Relaxed structures from a DFT study of AlH2(N(CH3)3) adsorbed on Co(0001)

They can include metastable forms and reference structures, such as a clean host or a free molecule. Learned potentials proposed many of the starting structures, and made any amorphous part.

A slab (AlC3Co64H11N, net moment 102.5 μB), relaxed in rev-vdW-DF2 with the first 32 atoms held:
80
Lattice="9.913 0 0 -4.9565 8.5849 0 0 0 25" pbc="T T F"
Co 0 1.431 6
Co 2.478 1.431 6
Co 4.957 1.431 6
Co 7.435 1.431 6
Co -1.239 3.577 6
Co 1.239 3.577 6
Co 3.717 3.577 6
Co 6.196 3.577 6
Co -2.478 5.723 6
Co 0 5.723 6
Co 2.478 5.723 6
Co 4.957 5.723 6
Co -3.717 7.87 6
Co -1.239 7.87 6
Co 1.239 7.87 6
Co 3.717 7.87 6
Co 1.239 0.715 8.001
Co 3.717 0.715 8.001
Co 6.196 0.715 8.001
Co 8.674 0.715 8.001
Co 0 2.862 8.001
Co 2.478 2.862 8.001
Co 4.957 2.862 8.001
Co 7.435 2.862 8.001
Co -1.239 5.008 8.001
Co 1.239 5.008 8.001
Co 3.717 5.008 8.001
Co 6.196 5.008 8.001
Co -2.478 7.154 8.001
Co 0 7.154 8.001
Co 2.478 7.154 8.001
Co 4.957 7.154 8.001
Co 0.012 1.414 10.008
Co 2.479 1.43 10.036
Co 4.961 1.428 10.038
Co 7.443 1.43 10.038
Co -1.243 3.589 10.009
Co 3.72 3.574 10.032
Co 6.197 3.574 10.041
Co -2.472 5.724 10.048
Co 0.006 5.714 10.04
Co 2.48 5.717 10.036
Co 4.964 5.722 10.04
Co -3.71 7.867 10.047
Co -1.234 7.866 10.043
Co 1.243 7.866 10.04
Co 3.719 7.864 10.04
Co 1.254 3.582 10.069
Co -0.086 2.808 11.925
Co 1.227 0.719 11.982
Co 3.731 0.695 11.979
Co 6.206 0.718 11.981
Co 8.678 0.712 11.984
Co 2.57 2.809 12.037
Co 4.986 2.861 11.981
Co 7.437 2.861 11.985
Co -1.24 4.992 11.984
Co 3.741 5.018 11.965
Co 6.205 5.008 11.988
Co 1.241 5.108 12.049
Co -2.475 7.153 11.99
Co -0.009 7.172 11.981
Co 2.494 7.174 11.981
Co 4.963 7.159 11.986
H 2.845 2.805 13.622
H 1.36 5.324 13.643
Al 1.165 3.516 13.717
H -0.018 1.319 15.295
H -1.294 3.385 15.346
H 1.726 1.333 15.667
N 0.796 3.242 15.667
H -0.494 4.925 15.757
C 0.756 1.776 15.928
C -0.526 3.851 15.98
H 2.834 3.434 16.211
H 1.896 4.956 16.25
C 1.866 3.882 16.474
H 0.532 1.597 16.993
H -0.763 3.693 17.045
H 1.668 3.732 17.549

A slab (AlC3Co64H11N, net moment 102.8 μB), relaxed in rev-vdW-DF2 with the first 32 atoms held:
80
Lattice="9.913 0 0 -4.9565 8.5849 0 0 0 25" pbc="T T F"
Co 0 1.431 6
Co 2.478 1.431 6
Co 4.957 1.431 6
Co 7.435 1.431 6
Co -1.239 3.577 6
Co 1.239 3.577 6
Co 3.717 3.577 6
Co 6.196 3.577 6
Co -2.478 5.723 6
Co 0 5.723 6
Co 2.478 5.723 6
Co 4.957 5.723 6
Co -3.717 7.87 6
Co -1.239 7.87 6
Co 1.239 7.87 6
Co 3.717 7.87 6
Co 1.239 0.715 8.001
Co 3.717 0.715 8.001
Co 6.196 0.715 8.001
Co 8.674 0.715 8.001
Co 0 2.862 8.001
Co 2.478 2.862 8.001
Co 4.957 2.862 8.001
Co 7.435 2.862 8.001
Co -1.239 5.008 8.001
Co 1.239 5.008 8.001
Co 3.717 5.008 8.001
Co 6.196 5.008 8.001
Co -2.478 7.154 8.001
Co 0 7.154 8.001
Co 2.478 7.154 8.001
Co 4.957 7.154 8.001
Co 0.009 1.428 10.043
Co 2.487 1.427 10.038
Co 7.45 1.443 10.007
Co -1.235 3.578 10.048
Co 1.242 3.576 10.044
Co 3.725 3.572 10.038
Co 6.199 3.568 10.039
Co -2.473 5.721 10.041
Co 0.002 5.719 10.048
Co 2.485 5.717 10.043
Co 4.961 5.72 10.04
Co 1.237 7.85 10.007
Co -3.712 7.867 10.04
Co -1.229 7.871 10.039
Co 3.72 7.868 10.038
Co 4.95 1.435 10.071
Co 6.288 0.662 11.919
Co 1.216 0.715 11.984
Co 3.633 0.662 12.049
Co 8.677 0.715 11.986
Co 7.441 2.845 11.984
Co -0.005 2.861 11.992
Co 2.46 2.872 11.967
Co 4.961 2.961 12.049
Co -1.237 5.007 11.989
Co 1.237 5.013 11.992
Co 3.707 5.028 11.984
Co 6.209 5.025 11.979
Co -2.486 7.134 11.979
Co 0.018 7.157 11.984
Co 2.48 7.152 11.987
Co 4.952 7.157 11.982
H 3.392 0.649 13.647
H 4.856 3.178 13.648
Al 5.055 1.374 13.722
H 7.569 1.29 15.27
H 1.367 7.791 15.271
N 5.491 1.118 15.66
H 6.759 2.821 15.696
H -0.364 7.779 15.703
C 6.815 1.748 15.925
C 0.608 8.24 15.928
H 3.471 1.284 16.271
H 4.389 2.819 16.271
C 4.44 1.747 16.5
H 7.088 1.602 16.984
H 0.87 8.07 16.986
H 4.676 1.606 17.568

A slab (AlC3Co64H11N, net moment 102.5 μB), relaxed in rev-vdW-DF2 with the first 32 atoms held:
80
Lattice="9.913 0 0 -4.9565 8.5849 0 0 0 25" pbc="T T F"
Co 0 1.431 6
Co 2.478 1.431 6
Co 4.957 1.431 6
Co 7.435 1.431 6
Co -1.239 3.577 6
Co 1.239 3.577 6
Co 3.717 3.577 6
Co 6.196 3.577 6
Co -2.478 5.723 6
Co 0 5.723 6
Co 2.478 5.723 6
Co 4.957 5.723 6
Co -3.717 7.87 6
Co -1.239 7.87 6
Co 1.239 7.87 6
Co 3.717 7.87 6
Co 1.239 0.715 8.001
Co 3.717 0.715 8.001
Co 6.196 0.715 8.001
Co 8.674 0.715 8.001
Co 0 2.862 8.001
Co 2.478 2.862 8.001
Co 4.957 2.862 8.001
Co 7.435 2.862 8.001
Co -1.239 5.008 8.001
Co 1.239 5.008 8.001
Co 3.717 5.008 8.001
Co 6.196 5.008 8.001
Co -2.478 7.154 8.001
Co 0 7.154 8.001
Co 2.478 7.154 8.001
Co 4.957 7.154 8.001
Co 0.001 1.429 10.041
Co 2.474 1.443 10.009
Co 7.437 1.427 10.034
Co -1.232 3.576 10.04
Co 1.245 3.579 10.048
Co 3.722 3.569 10.039
Co 6.198 3.572 10.034
Co -2.477 5.718 10.04
Co 0.008 5.721 10.047
Co 2.483 5.721 10.043
Co 4.961 5.72 10.04
Co -3.709 7.869 10.038
Co -1.227 7.853 10.008
Co 1.24 7.87 10.037
Co 3.722 7.867 10.039
Co 4.972 1.435 10.069
Co 3.631 0.663 11.924
Co 1.241 0.715 11.985
Co 6.285 0.664 12.042
Co 8.702 0.715 11.981
Co 2.478 2.846 11.984
Co 0.01 2.862 11.988
Co 7.458 2.872 11.965
Co 4.96 2.965 12.044
Co -1.233 5.013 11.986
Co 1.242 5.008 11.99
Co 3.708 5.027 11.98
Co 6.212 5.029 11.981
Co 2.492 7.135 11.98
Co -2.475 7.152 11.984
Co -0.012 7.158 11.982
Co 4.967 7.157 11.981
H 6.542 0.656 13.633
H 5.089 3.194 13.632
Al 4.875 1.385 13.716
H 2.399 1.427 15.319
H -1.408 7.872 15.316
N 4.474 1.163 15.666
H 3.286 2.922 15.716
H 0.33 7.787 15.703
C -0.614 8.291 15.949
C 3.187 1.854 15.954
H 6.513 1.242 16.23
H 5.668 2.818 16.23
C 5.572 1.752 16.474
H 2.929 1.727 17.019
H -0.856 8.143 17.015
H 5.353 1.635 17.549

A slab (AlC3Co64H11N, net moment 103 μB), relaxed in rev-vdW-DF2 with the first 32 atoms held:
80
Lattice="9.913 0 0 -4.9565 8.5849 0 0 0 25" pbc="T T F"
Co 0 1.431 6
Co 2.478 1.431 6
Co 4.957 1.431 6
Co 7.435 1.431 6
Co -1.239 3.577 6
Co 1.239 3.577 6
Co 3.717 3.577 6
Co 6.196 3.577 6
Co -2.478 5.723 6
Co 0 5.723 6
Co 2.478 5.723 6
Co 4.957 5.723 6
Co -3.717 7.87 6
Co -1.239 7.87 6
Co 1.239 7.87 6
Co 3.717 7.87 6
Co 1.239 0.715 8.001
Co 3.717 0.715 8.001
Co 6.196 0.715 8.001
Co 8.674 0.715 8.001
Co 0 2.862 8.001
Co 2.478 2.862 8.001
Co 4.957 2.862 8.001
Co 7.435 2.862 8.001
Co -1.239 5.008 8.001
Co 1.239 5.008 8.001
Co 3.717 5.008 8.001
Co 6.196 5.008 8.001
Co -2.478 7.154 8.001
Co 0 7.154 8.001
Co 2.478 7.154 8.001
Co 4.957 7.154 8.001
Co 2.484 1.428 10.042
Co 4.966 1.428 10.045
Co 7.451 1.417 10.038
Co -1.219 3.569 10.039
Co 1.244 3.571 10.031
Co 3.719 3.573 10.043
Co 6.185 3.583 9.999
Co -2.471 5.716 10.045
Co 0.003 5.722 10.042
Co 2.484 5.72 10.039
Co 4.96 5.723 10.043
Co -3.712 7.866 10.042
Co -1.234 7.866 10.042
Co 1.242 7.867 10.042
Co 3.725 7.867 10.03
Co -0.006 1.434 10.067
Co 7.365 2.901 11.917
Co 8.67 0.624 12.043
Co 1.266 0.7 11.977
Co 3.73 0.712 11.987
Co 6.193 0.724 11.998
Co 0.076 2.911 12.046
Co 2.505 2.859 11.983
Co 4.961 2.861 11.985
Co -1.248 5.005 11.998
Co 1.248 5.026 11.977
Co 3.723 5.004 11.985
Co 6.198 5.004 11.985
Co -2.469 7.145 11.987
Co 2.466 7.137 11.976
Co 4.972 7.132 11.983
Co 0.001 7.154 11.988
H 8.8 0.397 13.644
H 0.331 2.912 13.65
Al 8.584 2.194 13.737
H 6.079 2.206 15.293
H 7.274 4.32 15.309
H 6.927 0.692 15.704
N 8.153 2.426 15.678
H -0.907 4.369 15.733
C 6.846 1.761 15.942
C -1.866 3.885 15.959
H 9.299 0.746 16.268
H 0.266 2.302 16.282
C -0.691 1.814 16.508
H 6.572 1.893 17.003
H -2.127 4.039 17.019
H -0.927 1.938 17.578

A slab (AlC3Co64H11N, net moment 102.8 μB), relaxed in rev-vdW-DF2 with the first 32 atoms held:
80
Lattice="9.913 0 0 -4.9565 8.5849 0 0 0 25" pbc="T T F"
Co 0 1.431 6
Co 2.478 1.431 6
Co 4.957 1.431 6
Co 7.435 1.431 6
Co -1.239 3.577 6
Co 1.239 3.577 6
Co 3.717 3.577 6
Co 6.196 3.577 6
Co -2.478 5.723 6
Co 0 5.723 6
Co 2.478 5.723 6
Co 4.957 5.723 6
Co -3.717 7.87 6
Co -1.239 7.87 6
Co 1.239 7.87 6
Co 3.717 7.87 6
Co 1.239 0.715 8.001
Co 3.717 0.715 8.001
Co 6.196 0.715 8.001
Co 8.674 0.715 8.001
Co 0 2.862 8.001
Co 2.478 2.862 8.001
Co 4.957 2.862 8.001
Co 7.435 2.862 8.001
Co -1.239 5.008 8.001
Co 1.239 5.008 8.001
Co 3.717 5.008 8.001
Co 6.196 5.008 8.001
Co -2.478 7.154 8.001
Co 0 7.154 8.001
Co 2.478 7.154 8.001
Co 4.957 7.154 8.001
Co 0.004 1.431 10.048
Co 2.481 1.43 10.044
Co 4.964 1.425 10.038
Co 7.438 1.422 10.039
Co -1.235 3.574 10.041
Co 1.241 3.573 10.048
Co 3.724 3.571 10.043
Co 6.2 3.573 10.04
Co -2.473 5.721 10.04
Co 0.009 5.725 10.038
Co 2.475 5.704 10.007
Co 4.959 5.722 10.038
Co -3.709 7.867 10.043
Co -1.231 7.866 10.038
Co 3.732 7.881 10.008
Co 1.232 7.873 10.07
Co 2.57 7.101 11.922
Co 1.234 0.715 11.992
Co 3.699 0.726 11.967
Co 8.679 0.699 11.985
Co 6.199 0.815 12.048
Co 0.001 2.861 11.989
Co 2.476 2.866 11.992
Co 4.945 2.882 11.984
Co 7.447 2.879 11.979
Co -1.248 4.988 11.979
Co 1.256 5.011 11.985
Co 3.719 5.005 11.987
Co 6.19 5.011 11.982
Co -0.086 7.101 12.047
Co -2.502 7.154 11.984
Co 4.959 7.154 11.987
H 6.088 1.035 13.644
H -0.333 7.086 13.642
Al 1.331 7.814 13.721
H 2.606 5.671 15.301
H 3.82 7.775 15.307
H 7.937 0.71 15.715
H 0.87 5.636 15.704
N 1.741 7.572 15.667
C 1.831 6.111 15.943
C 3.05 8.224 15.949
H -0.291 7.71 16.247
H 5.558 0.674 16.251
C 0.667 8.189 16.487
H 2.078 5.951 17.006
H 3.31 8.085 17.012
H 0.89 8.058 17.559
